Relaxed structures from a DFT study of N on O's site in amorphous In-Zn oxide (In:Zn = 5:1)

They can include metastable forms and reference structures, such as a clean host or a free molecule. Learned potentials proposed many of the starting structures, and made any amorphous part.

A periodic cell (In60NO101Zn12, charge +1), relaxed in r2SCAN:
174
Lattice="13.2983 0 0 0 13.2983 0 0 0 13.2983" pbc="T T T"
O 5.952 11.243 0.016
Zn 6.304 13.168 0.245
In 12.509 5.337 0.288
In 0.796 11.726 0.304
In 4.236 7.482 0.443
In 7.972 10.538 0.415
O 0.796 0.621 0.549
In 6.851 5.401 0.519
O 0.452 3.688 0.598
In 11.163 9.076 0.671
O 3.268 2.673 0.832
O 2.979 12.176 0.804
O 8.697 8.268 0.928
In 10.142 13.083 0.878
O 0.574 6.841 0.956
O 13.107 9.88 0.962
O 2.972 8.963 1.115
O 10.07 10.957 1.145
O 3.321 5.543 1.406
Zn 10.076 3.858 1.595
O 11.564 1.222 1.692
O 5.902 7.106 1.711
O 6.079 0.929 1.847
O 8.69 5.376 1.824
In 5.066 2.671 1.995
In 1.861 3.749 2.12
N 9.725 8.328 2.169
O 6.019 4.502 2.306
O 11.564 5.008 2.305
O 0.859 11.801 2.528
In 0.125 0.516 2.644
O 8.949 2.642 2.558
Zn 10.281 6.483 2.572
O 7.505 10.203 2.557
In 1.314 7.198 2.779
In 7.392 8.083 2.813
Zn 2.877 11.893 2.776
O 9.264 12.998 2.82
Zn 4.662 5.888 2.893
Zn 13.115 10.24 2.974
In 7.559 1.015 3.24
In 9.532 10.806 3.207
O 0.868 2.306 3.3
O 3.586 3.18 3.472
In 7.771 4.345 3.467
O 1.074 5.223 3.548
In 10.519 1.455 3.609
O 3.101 7.354 3.763
O 0.053 8.489 3.752
O 4.215 10.93 3.85
O 3.039 0.106 3.931
O 11.973 13.262 4.003
O 11.418 10.343 4.102
O 6.486 2.687 4.324
In 12.357 4.691 4.304
O 7.629 6.616 4.291
O 6.632 12.819 4.441
O 5.879 8.688 4.457
In 6.464 10.711 4.456
O 10.957 6.347 4.564
In 3.774 9.083 4.686
In 2.258 1.822 4.791
O 11.391 2.933 4.799
O 4.697 5.535 4.848
O 8.836 1.379 4.947
In 11.65 8.349 4.997
In 2.501 5.507 5.097
O 8.554 10.896 5.106
In 4.64 12.89 5.16
In 4.764 3.451 5.266
O 8.473 4.354 5.375
Zn 6.032 6.936 5.424
In 11.921 11.967 5.549
In 9.134 6.229 5.809
In 8.419 12.932 5.934
O 4.165 1.445 5.982
O 2.638 3.638 6.021
O 9.816 8.246 6.101
O 0.734 1.314 6.182
O 13.293 4.821 6.221
In 7.62 2.669 6.288
O 5.464 11.429 6.441
O 10.643 0.135 6.537
O 0.376 11.424 6.5
O 2.06 6.763 6.57
In 11.067 2.195 6.7
O 3.477 9.235 6.693
O 12.526 8.171 6.898
Zn 9.166 10.02 6.851
O 11.04 10.769 7.114
O 7.109 0.842 7.209
O 5.689 3.561 7.208
In 0.921 3.164 7.305
O 5.703 7.093 7.304
O 9.299 2.907 7.484
In 0.221 6.427 7.571
In 1.064 13.135 7.603
O 8.569 11.788 7.692
O 8.965 6.177 7.93
In 3.478 7.448 7.867
In 12.852 10.019 7.912
In 4.451 1.791 8.003
In 10.457 7.675 8.142
In 4.118 10.707 8.059
O 12.301 2.753 8.212
In 6.693 12.321 8.324
O 2.255 1.734 8.45
In 10.498 12.429 8.416
In 5.841 5.261 8.502
Zn 6.886 8.406 8.504
O 2.452 11.904 8.54
O 8.726 9.031 8.553
O 4.776 13.07 8.579
O 11.879 6.181 8.941
O 12.651 12.862 8.869
O 6.058 10.244 8.962
O 1.452 7.154 9.128
O 0.997 4.216 9.198
O 4.016 5.915 9.341
In 8.954 2.645 9.423
O 11.481 9.02 9.417
O 3.746 8.871 9.451
O 0.647 10.296 9.641
O 10.076 0.885 9.661
O 7.199 4.077 9.707
In 12.169 4.144 9.817
O 6.662 6.926 9.823
O 4.831 2.224 10.003
In 8.515 5.801 10.03
O 10.091 4.188 10.308
In 1.751 2.415 10.363
In 1.869 8.773 10.376
O 10.11 11.678 10.351
In 9.55 9.624 10.46
In 1.869 11.861 10.548
O 6.894 12.649 10.481
In 4.702 0.146 10.634
In 1.748 5.661 10.592
In 12.046 0.338 10.69
In 4.793 7.342 10.78
O 9.685 7.348 10.809
In 11.827 7.269 10.947
O 13.013 2.212 11.099
Zn 12.484 10.283 11.08
In 6.111 10.58 11.082
O 4.104 11.478 11.074
O 2.471 0.557 11.206
In 8.862 13.219 11.22
In 6.287 2.808 11.32
O 8.257 2.115 11.426
O 2.618 3.97 11.442
O 12.97 5.457 11.413
O 0.115 8.446 11.534
O 13.256 12.084 11.661
O 2.686 7.24 11.81
O 7.925 9.85 11.752
O 10.967 9.585 12.021
Zn 9.435 3.663 12.116
O 5.024 8.907 12.198
O 1.958 10.346 12.205
O 8.301 5.334 12.282
O 10.872 0.613 12.404
O 5.022 0.92 12.53
O 5.17 6.058 12.486
Zn 9.325 6.934 12.783
In 3.858 4.421 12.957
In 3.926 10.56 13.101
In 12.497 2.11 13.235
O 5.826 3.574 13.158
O 10.983 3.67 13.201
O 11.219 6.99 13.174
O 8.264 12.74 13.208
In 2.945 0.824 13.261
In 1.224 8.507 13.257

A periodic cell (In60NO101Zn12, charge +1), relaxed in HSE06:
174
Lattice="13.2983 0 0 0 13.2983 0 0 0 13.2983" pbc="T T T"
O 5.958 11.213 0.026
In 12.508 5.336 0.298
In 0.808 11.706 0.305
Zn 6.292 13.148 0.264
In 4.245 7.461 0.42
In 7.976 10.545 0.409
O 0.781 0.596 0.55
In 6.848 5.37 0.512
O 0.428 3.68 0.625
In 11.176 9.082 0.66
O 3.258 2.653 0.82
O 2.957 12.14 0.812
O 0.593 6.835 0.949
In 10.125 13.08 0.88
O 8.698 8.252 0.975
O 13.118 9.869 0.951
O 3 8.945 1.069
O 10.05 10.962 1.143
O 3.333 5.503 1.384
Zn 10.09 3.871 1.625
O 11.556 1.204 1.695
O 5.896 7.063 1.694
O 8.681 5.362 1.842
O 6.12 0.947 1.851
In 5.047 2.635 1.972
In 1.862 3.719 2.121
N 9.75 8.345 2.126
O 6.044 4.439 2.274
O 11.571 5.035 2.325
O 0.844 11.797 2.532
In 0.106 0.498 2.636
O 8.967 2.645 2.592
Zn 10.262 6.496 2.592
O 7.503 10.185 2.552
In 1.256 7.173 2.796
In 7.349 8.081 2.794
Zn 2.875 11.899 2.797
O 9.262 12.994 2.819
Zn 4.667 5.807 2.853
Zn 13.091 10.238 2.971
In 9.518 10.79 3.203
In 7.568 1.015 3.259
O 0.914 2.248 3.284
O 3.606 3.153 3.46
In 7.771 4.322 3.474
In 10.52 1.445 3.616
O 1.07 5.199 3.553
O 13.285 8.47 3.725
O 3.026 7.372 3.784
O 4.214 10.907 3.852
O 3.056 0.081 3.988
O 11.983 13.284 4.03
O 11.399 10.359 4.116
In 12.341 4.708 4.328
O 7.65 6.658 4.28
O 6.492 2.682 4.351
O 5.859 8.693 4.431
In 6.439 10.714 4.431
O 6.618 12.811 4.432
O 10.943 6.353 4.589
In 3.762 9.077 4.68
In 2.263 1.806 4.803
O 11.389 2.938 4.798
O 4.687 5.524 4.806
O 8.841 1.362 4.953
In 11.636 8.361 5.012
In 2.503 5.515 5.086
O 8.527 10.899 5.096
In 4.66 12.916 5.201
In 4.758 3.443 5.265
O 8.388 4.396 5.404
Zn 6.024 6.935 5.39
In 11.908 11.978 5.559
In 9.126 6.247 5.812
In 8.402 12.923 5.932
O 4.164 1.461 6.012
O 2.621 3.642 5.987
O 9.828 8.255 6.121
O 0.767 1.323 6.22
O 13.29 4.846 6.23
In 7.608 2.66 6.29
O 0.353 11.442 6.515
O 5.444 11.444 6.457
O 10.649 0.144 6.551
O 2.087 6.731 6.591
In 11.066 2.195 6.691
O 3.495 9.222 6.686
O 12.548 8.2 6.891
Zn 9.165 10.039 6.858
O 11.037 10.791 7.128
O 7.097 0.826 7.173
O 5.668 3.568 7.212
In 0.928 3.182 7.31
O 5.722 7.093 7.278
O 9.292 2.878 7.471
In 0.231 6.457 7.563
In 1.055 13.132 7.62
O 8.557 11.81 7.695
O 9.006 6.194 7.927
In 3.495 7.446 7.864
In 12.843 10.037 7.919
In 4.428 1.813 8.036
In 10.465 7.7 8.148
In 4.112 10.697 8.052
O 12.287 2.798 8.186
In 6.68 12.34 8.332
In 10.489 12.445 8.422
O 2.263 1.777 8.476
In 5.859 5.287 8.463
Zn 6.888 8.432 8.515
O 2.467 11.918 8.539
O 8.735 9.044 8.567
O 4.787 13.114 8.616
O 11.897 6.218 8.94
O 12.647 12.876 8.883
O 6.044 10.264 8.968
O 1.461 7.133 9.134
O 0.98 4.211 9.213
O 4.056 5.927 9.316
In 9.021 2.662 9.416
O 3.74 8.865 9.438
O 11.483 9.033 9.419
O 0.672 10.287 9.624
O 10.087 0.885 9.677
O 7.239 4.125 9.655
In 12.17 4.188 9.781
O 6.668 6.938 9.81
O 4.885 2.229 10.029
In 8.525 5.836 10.012
O 10.111 4.218 10.296
O 10.093 11.689 10.345
In 1.722 2.413 10.384
In 1.872 8.758 10.362
In 9.559 9.641 10.467
In 1.897 11.852 10.548
O 6.902 12.651 10.486
In 1.715 5.659 10.61
In 4.726 0.166 10.668
In 12.055 0.313 10.715
In 4.795 7.331 10.769
O 9.693 7.355 10.813
In 11.825 7.277 10.958
O 13.011 2.182 11.121
Zn 12.513 10.268 11.081
In 6.115 10.585 11.085
O 4.119 11.487 11.083
O 2.459 0.554 11.201
In 6.352 2.927 11.239
In 8.859 13.229 11.216
O 8.274 2.15 11.384
O 2.602 3.976 11.437
O 12.954 5.458 11.414
O 0.128 8.433 11.53
O 13.279 12.065 11.662
O 2.682 7.23 11.789
O 7.932 9.866 11.752
O 10.978 9.581 12.018
Zn 9.46 3.693 12.105
O 5.028 8.895 12.173
O 1.968 10.331 12.188
O 8.293 5.34 12.283
O 10.876 0.591 12.415
O 5.162 6.042 12.473
O 4.947 0.835 12.596
Zn 9.328 6.94 12.789
In 3.86 4.392 12.938
O 5.824 3.563 13.095
In 3.93 10.548 13.087
In 12.487 2.103 13.244
O 10.981 3.665 13.224
O 11.228 6.985 13.162
In 1.243 8.494 13.247
O 8.263 12.747 13.195
In 2.914 0.791 13.261

A periodic cell (In60NO101Zn12, net moment 1 μB), relaxed in r2SCAN:
174
Lattice="13.2983 0 0 0 13.2983 0 0 0 13.2983" pbc="T T T"
O 5.938 11.242 0.017
Zn 6.301 13.165 0.231
In 12.501 5.347 0.278
In 0.763 11.725 0.309
In 7.945 10.476 0.369
O 0.787 0.633 0.547
In 6.844 5.428 0.487
In 4.27 7.516 0.452
O 0.445 3.697 0.593
O 8.544 8.357 0.603
In 11.016 9.03 0.698
O 3.264 2.69 0.825
O 2.956 12.181 0.793
O 0.585 6.831 0.949
O 13.04 9.878 0.937
In 10.121 13.071 0.869
O 2.958 8.967 1.1
O 10.045 10.956 1.133
O 3.345 5.569 1.412
Zn 10.071 3.933 1.606
O 11.558 1.217 1.688
O 5.946 7.123 1.706
O 6.093 0.952 1.819
O 8.719 5.518 1.87
In 5.073 2.69 1.981
In 1.864 3.768 2.113
O 6.048 4.515 2.274
O 11.605 5.005 2.326
O 0.835 11.809 2.515
In 0.128 0.539 2.641
O 8.945 2.707 2.556
In 7.73 7.964 2.571
N 10.124 8.433 2.647
O 7.569 10.124 2.554
Zn 10.424 6.511 2.656
In 1.327 7.207 2.773
Zn 2.847 11.896 2.765
O 9.28 13.014 2.82
Zn 4.721 5.945 2.885
Zn 13.088 10.229 2.937
In 7.559 1.015 3.225
In 9.581 10.755 3.215
O 0.858 2.341 3.306
O 3.591 3.196 3.457
In 7.769 4.385 3.462
In 10.515 1.474 3.592
O 1.097 5.233 3.554
O 0.065 8.494 3.745
O 3.108 7.372 3.769
O 4.182 10.953 3.837
O 3.033 0.137 3.884
O 12.011 0.05 4.047
O 11.489 10.433 4.151
O 6.479 2.682 4.287
In 12.406 4.664 4.328
O 7.667 6.687 4.253
In 6.496 10.661 4.379
O 6.632 12.781 4.393
O 5.803 8.728 4.546
O 11.012 6.282 4.675
In 3.751 9.116 4.718
In 2.264 1.838 4.783
O 11.352 2.957 4.803
O 4.743 5.541 4.825
O 8.826 1.388 4.928
In 11.618 8.364 4.935
In 2.558 5.527 5.074
O 8.573 10.911 5.099
In 4.639 12.876 5.111
In 4.776 3.452 5.246
O 8.35 4.409 5.406
Zn 6.067 6.993 5.378
In 11.95 12.013 5.561
In 9.134 6.249 5.798
In 8.423 12.925 5.908
O 4.166 1.437 5.959
O 2.66 3.654 6.012
O 9.821 8.264 6.09
O 0.747 1.339 6.185
O 0.011 4.81 6.244
In 7.612 2.665 6.271
O 5.433 11.454 6.442
O 10.633 0.155 6.534
O 0.395 11.459 6.52
O 2.072 6.753 6.559
In 11.072 2.206 6.701
O 3.371 9.273 6.716
Zn 9.175 10.039 6.838
O 12.524 8.197 6.857
O 11.047 10.799 7.122
O 7.099 0.838 7.162
O 5.673 3.558 7.199
In 0.939 3.184 7.312
O 5.697 7.108 7.279
O 9.293 2.913 7.468
In 0.215 6.46 7.539
In 1.068 13.169 7.62
O 8.564 11.808 7.695
O 8.969 6.186 7.915
In 3.469 7.47 7.861
In 12.858 10.025 7.896
In 4.433 1.815 7.985
In 4.091 10.733 8.041
In 10.461 7.684 8.121
O 12.304 2.764 8.212
In 6.664 12.334 8.28
In 10.498 12.446 8.409
O 2.251 1.758 8.459
In 5.832 5.282 8.467
Zn 6.877 8.423 8.485
O 8.72 9.043 8.526
O 2.443 11.933 8.563
O 4.759 13.108 8.571
O 11.885 6.199 8.925
O 6.032 10.262 8.928
O 12.652 12.91 8.871
O 1.449 7.173 9.107
O 0.992 4.223 9.212
O 4.013 5.927 9.322
In 8.942 2.648 9.409
O 11.479 9.028 9.397
O 3.743 8.886 9.453
O 0.629 10.309 9.643
O 10.044 0.886 9.656
O 7.189 4.087 9.673
In 12.158 4.171 9.799
O 6.655 6.939 9.807
O 4.812 2.256 9.997
In 8.506 5.798 9.999
O 10.084 4.189 10.295
In 1.728 2.434 10.377
In 1.863 8.787 10.371
In 9.562 9.648 10.42
O 10.187 11.701 10.365
O 6.866 12.698 10.44
In 4.682 0.179 10.621
In 1.728 5.687 10.588
In 1.844 11.876 10.558
In 12.016 0.335 10.698
O 9.668 7.349 10.759
In 4.782 7.354 10.767
In 11.796 7.296 10.966
In 6.071 10.617 11.04
O 12.992 2.217 11.104
Zn 12.466 10.283 11.094
O 4.083 11.505 11.072
O 2.45 0.576 11.207
In 8.833 13.198 11.203
In 6.282 2.835 11.298
O 8.243 2.125 11.412
O 2.598 3.996 11.448
O 12.947 5.477 11.405
O 0.117 8.439 11.521
O 7.934 10.038 11.622
O 13.233 12.086 11.669
O 2.684 7.25 11.789
O 10.963 9.507 12.005
Zn 9.433 3.657 12.108
O 5.023 8.928 12.182
O 1.942 10.353 12.202
O 8.289 5.309 12.265
O 10.856 0.633 12.411
O 5.001 0.916 12.531
O 5.164 6.083 12.474
Zn 9.25 6.985 12.719
In 3.845 4.452 12.954
O 5.809 3.594 13.135
In 3.913 10.572 13.094
In 12.477 2.118 13.237
O 10.967 3.686 13.213
O 11.16 6.958 13.193
O 8.249 12.744 13.191
In 2.934 0.832 13.264
In 1.186 8.526 13.265

A periodic cell (In60NO101Zn12, net moment 1 μB), relaxed in HSE06:
174
Lattice="13.2983 0 0 0 13.2983 0 0 0 13.2983" pbc="T T T"
O 5.948 11.203 0.029
In 12.501 5.346 0.287
In 0.776 11.702 0.313
Zn 6.297 13.134 0.255
In 4.287 7.501 0.433
In 7.951 10.453 0.356
In 6.836 5.4 0.476
O 0.772 0.605 0.55
O 0.424 3.689 0.62
O 8.517 8.344 0.613
In 11.033 9.037 0.689
O 3.25 2.672 0.802
O 2.933 12.141 0.803
O 0.601 6.827 0.946
O 13.057 9.865 0.928
In 10.101 13.064 0.868
O 2.99 8.95 1.057
O 10.028 10.953 1.132
O 3.361 5.529 1.39
Zn 10.087 3.938 1.63
O 11.551 1.197 1.69
O 5.943 7.072 1.692
O 6.136 0.967 1.826
In 5.056 2.654 1.931
O 8.716 5.502 1.887
In 1.867 3.734 2.115
O 6.082 4.444 2.24
O 11.614 5.025 2.342
O 0.822 11.804 2.521
In 0.108 0.517 2.635
O 8.966 2.705 2.587
In 7.702 7.954 2.552
N 10.145 8.456 2.618
O 7.569 10.104 2.551
Zn 10.405 6.516 2.661
Zn 4.728 5.848 2.84
In 1.271 7.181 2.793
Zn 2.848 11.901 2.786
O 9.273 13.012 2.814
Zn 13.068 10.226 2.937
In 7.564 1.016 3.25
In 9.569 10.745 3.212
O 0.908 2.277 3.287
O 3.62 3.16 3.434
In 7.777 4.36 3.466
In 10.516 1.462 3.597
O 1.095 5.206 3.558
O 0.013 8.478 3.731
O 3.03 7.395 3.795
O 4.19 10.938 3.846
O 3.041 0.105 3.952
O 12.012 0.06 4.067
O 7.684 6.721 4.246
O 11.47 10.442 4.164
O 6.498 2.681 4.326
In 6.476 10.666 4.333
In 12.386 4.684 4.351
O 6.613 12.772 4.394
O 5.788 8.743 4.539
O 11 6.3 4.681
In 3.745 9.114 4.715
In 2.27 1.82 4.797
O 11.367 2.953 4.798
O 4.731 5.528 4.781
O 8.835 1.368 4.934
In 11.614 8.379 4.959
In 2.56 5.538 5.063
O 8.55 10.918 5.088
In 4.769 3.439 5.239
In 4.649 12.892 5.158
Zn 6.055 6.997 5.344
O 8.31 4.441 5.419
In 11.936 12.019 5.571
In 9.131 6.267 5.794
In 8.407 12.919 5.912
O 4.166 1.453 5.989
O 2.642 3.658 5.972
O 9.836 8.274 6.105
O 0.777 1.348 6.222
In 7.608 2.665 6.271
O 0.003 4.836 6.254
O 10.641 0.162 6.549
O 0.37 11.478 6.538
O 5.399 11.486 6.489
O 2.098 6.714 6.585
In 11.072 2.206 6.688
O 3.384 9.261 6.711
Zn 9.172 10.059 6.842
O 12.546 8.225 6.86
O 7.098 0.832 7.136
O 11.042 10.819 7.137
O 5.652 3.571 7.199
In 0.941 3.203 7.314
O 5.708 7.11 7.252
O 9.29 2.892 7.455
In 0.227 6.487 7.535
In 1.058 13.169 7.639
O 8.547 11.828 7.7
O 9.012 6.205 7.904
In 3.483 7.469 7.86
In 12.848 10.047 7.907
In 4.413 1.847 8.02
In 4.079 10.72 8.043
In 10.472 7.71 8.123
O 12.287 2.808 8.186
In 6.642 12.358 8.286
In 5.845 5.311 8.426
In 10.486 12.462 8.415
O 2.255 1.807 8.483
Zn 6.877 8.453 8.497
O 8.73 9.055 8.536
O 2.457 11.952 8.565
O 4.769 13.17 8.62
O 11.899 6.237 8.922
O 6.016 10.281 8.937
O 12.645 12.921 8.887
O 1.455 7.157 9.114
O 0.968 4.224 9.224
O 4.05 5.941 9.3
In 9.006 2.663 9.4
O 3.734 8.88 9.443
O 11.479 9.044 9.401
O 7.228 4.138 9.615
O 0.655 10.302 9.629
O 10.051 0.887 9.672
In 12.153 4.22 9.756
O 6.66 6.952 9.791
O 4.861 2.275 10.03
In 8.517 5.834 9.971
O 10.099 4.219 10.279
In 1.696 2.434 10.395
In 1.865 8.775 10.362
In 9.569 9.665 10.423
O 10.169 11.712 10.359
O 6.874 12.699 10.446
In 1.688 5.689 10.604
In 1.873 11.869 10.561
In 4.709 0.208 10.664
In 12.025 0.308 10.725
In 4.782 7.345 10.757
O 9.677 7.351 10.763
In 11.792 7.308 10.979
In 6.077 10.627 11.042
O 12.992 2.18 11.13
Zn 12.494 10.269 11.099
O 4.1 11.518 11.081
O 2.439 0.576 11.203
In 6.349 2.968 11.216
In 8.828 13.209 11.198
O 8.257 2.166 11.368
O 2.572 4.005 11.441
O 12.925 5.482 11.407
O 0.126 8.429 11.522
O 7.935 10.036 11.614
O 13.256 12.065 11.673
O 2.675 7.24 11.77
O 10.969 9.503 12.003
Zn 9.458 3.69 12.093
O 5.024 8.914 12.158
O 1.955 10.338 12.184
O 8.275 5.311 12.263
O 10.86 0.61 12.422
O 5.153 6.069 12.46
O 4.926 0.821 12.61
Zn 9.249 6.99 12.721
In 3.838 4.429 12.929
O 5.797 3.584 13.073
In 3.919 10.562 13.08
In 12.469 2.11 13.247
O 10.966 3.68 13.231
O 11.166 6.959 13.195
O 8.251 12.743 13.173
In 2.897 0.797 13.265
In 1.21 8.51 13.256

A periodic cell (In60NO101Zn12, charge -1), relaxed in r2SCAN:
174
Lattice="13.2983 0 0 0 13.2983 0 0 0 13.2983" pbc="T T T"
O 5.933 11.239 0.023
Zn 6.3 13.16 0.231
In 12.515 5.339 0.266
In 0.753 11.714 0.319
In 7.936 10.447 0.361
O 0.788 0.633 0.55
In 6.852 5.433 0.486
In 4.337 7.544 0.486
O 8.521 8.355 0.487
O 0.455 3.689 0.586
O 3.269 2.693 0.833
In 10.959 8.97 0.757
O 2.951 12.177 0.789
O 13.042 9.865 0.939
In 10.117 13.049 0.876
O 0.601 6.821 0.958
O 2.977 8.966 1.08
O 10.031 10.938 1.132
O 3.366 5.573 1.423
Zn 10.072 3.955 1.609
O 11.561 1.204 1.689
O 6.008 7.131 1.721
O 6.098 0.957 1.813
O 8.72 5.537 1.867
In 5.075 2.693 1.998
In 1.871 3.787 2.112
O 6.052 4.515 2.272
O 11.636 4.981 2.328
In 7.959 7.895 2.504
O 7.598 10.07 2.542
O 0.835 11.826 2.517
In 0.134 0.555 2.646
O 8.948 2.727 2.566
Zn 10.521 6.505 2.694
In 1.328 7.229 2.79
N 10.237 8.416 2.806
Zn 2.842 11.897 2.763
O 9.294 13.019 2.827
Zn 4.757 5.976 2.892
Zn 13.098 10.23 2.938
In 7.563 1.001 3.22
In 9.615 10.689 3.221
O 0.861 2.366 3.312
O 3.588 3.205 3.467
In 7.764 4.397 3.467
In 10.513 1.48 3.59
O 1.106 5.244 3.557
O 3.137 7.377 3.754
O 0.125 8.531 3.793
O 4.167 10.948 3.834
O 3.05 0.154 3.861
O 12.059 0.146 4.109
O 7.669 6.684 4.245
O 11.535 10.541 4.152
O 6.465 2.659 4.267
In 12.425 4.638 4.343
In 6.512 10.626 4.325
O 6.628 12.747 4.372
O 11.01 6.197 4.736
O 5.759 8.76 4.674
In 3.717 9.127 4.75
In 2.273 1.842 4.782
O 11.321 2.968 4.816
O 4.76 5.536 4.828
In 11.5 8.374 4.775
O 8.818 1.377 4.927
In 2.58 5.522 5.062
O 8.575 10.899 5.09
In 4.643 12.865 5.103
In 4.786 3.447 5.25
O 8.263 4.412 5.435
Zn 6.086 6.998 5.374
In 11.967 12.046 5.571
In 9.127 6.228 5.798
In 8.429 12.902 5.895
O 4.165 1.428 5.959
O 2.679 3.658 6.025
O 9.781 8.253 6.086
O 0.769 1.345 6.194
O 0.043 4.8 6.247
In 7.604 2.64 6.271
O 10.62 0.155 6.545
O 2.077 6.77 6.523
O 0.402 11.475 6.538
O 5.402 11.47 6.468
In 11.068 2.199 6.705
O 3.302 9.293 6.74
O 12.463 8.204 6.783
Zn 9.172 10.028 6.836
O 7.093 0.814 7.136
O 11.043 10.806 7.126
O 5.662 3.543 7.211
In 0.951 3.185 7.321
O 5.681 7.099 7.282
O 9.284 2.899 7.472
In 0.194 6.502 7.473
In 1.07 13.177 7.638
O 8.556 11.798 7.698
O 8.967 6.176 7.916
In 3.458 7.472 7.854
In 12.85 9.998 7.861
In 4.415 1.822 7.99
In 4.075 10.736 8.05
In 10.465 7.682 8.086
O 12.303 2.77 8.207
In 6.647 12.329 8.264
In 10.496 12.432 8.414
O 2.248 1.756 8.477
In 5.82 5.279 8.466
Zn 6.876 8.416 8.486
O 8.717 9.038 8.536
O 2.443 11.944 8.588
O 4.753 13.126 8.58
O 11.893 6.198 8.896
O 6.022 10.257 8.924
O 12.647 12.939 8.875
O 1.435 7.176 9.067
O 0.999 4.2 9.227
O 3.994 5.922 9.319
In 8.937 2.633 9.415
O 11.479 9.009 9.39
O 3.734 8.884 9.454
O 0.604 10.31 9.629
O 10.02 0.864 9.663
O 7.183 4.079 9.665
In 12.157 4.187 9.778
O 6.642 6.931 9.81
O 4.801 2.268 10.006
In 8.502 5.785 9.983
O 10.086 4.175 10.289
In 1.842 8.785 10.348
In 1.719 2.433 10.399
In 9.576 9.629 10.427
O 10.234 11.688 10.379
O 6.855 12.713 10.426
In 4.671 0.187 10.625
In 1.74 5.688 10.557
In 1.825 11.87 10.569
In 12.001 0.32 10.71
O 9.669 7.331 10.735
In 4.764 7.356 10.77
In 11.793 7.296 10.963
In 6.067 10.626 11.029
O 12.985 2.202 11.114
Zn 12.447 10.273 11.108
O 4.083 11.507 11.07
O 2.442 0.572 11.219
In 8.822 13.161 11.205
In 6.281 2.839 11.3
O 8.238 2.118 11.414
O 12.953 5.478 11.388
O 2.599 4.003 11.457
O 0.121 8.432 11.516
O 7.958 10.147 11.585
O 13.222 12.076 11.679
O 2.677 7.251 11.755
O 10.964 9.456 12.03
Zn 9.437 3.644 12.106
O 5.039 8.934 12.173
O 1.938 10.351 12.196
O 8.284 5.283 12.251
O 10.848 0.624 12.421
O 4.994 0.912 12.537
O 5.164 6.099 12.482
Zn 9.248 6.967 12.679
In 3.845 4.468 12.962
O 5.805 3.603 13.132
In 3.909 10.574 13.083
In 12.472 2.11 13.241
O 10.965 3.678 13.218
O 11.158 6.919 13.182
O 8.243 12.747 13.197
In 2.931 0.834 13.276
In 1.19 8.515 13.261
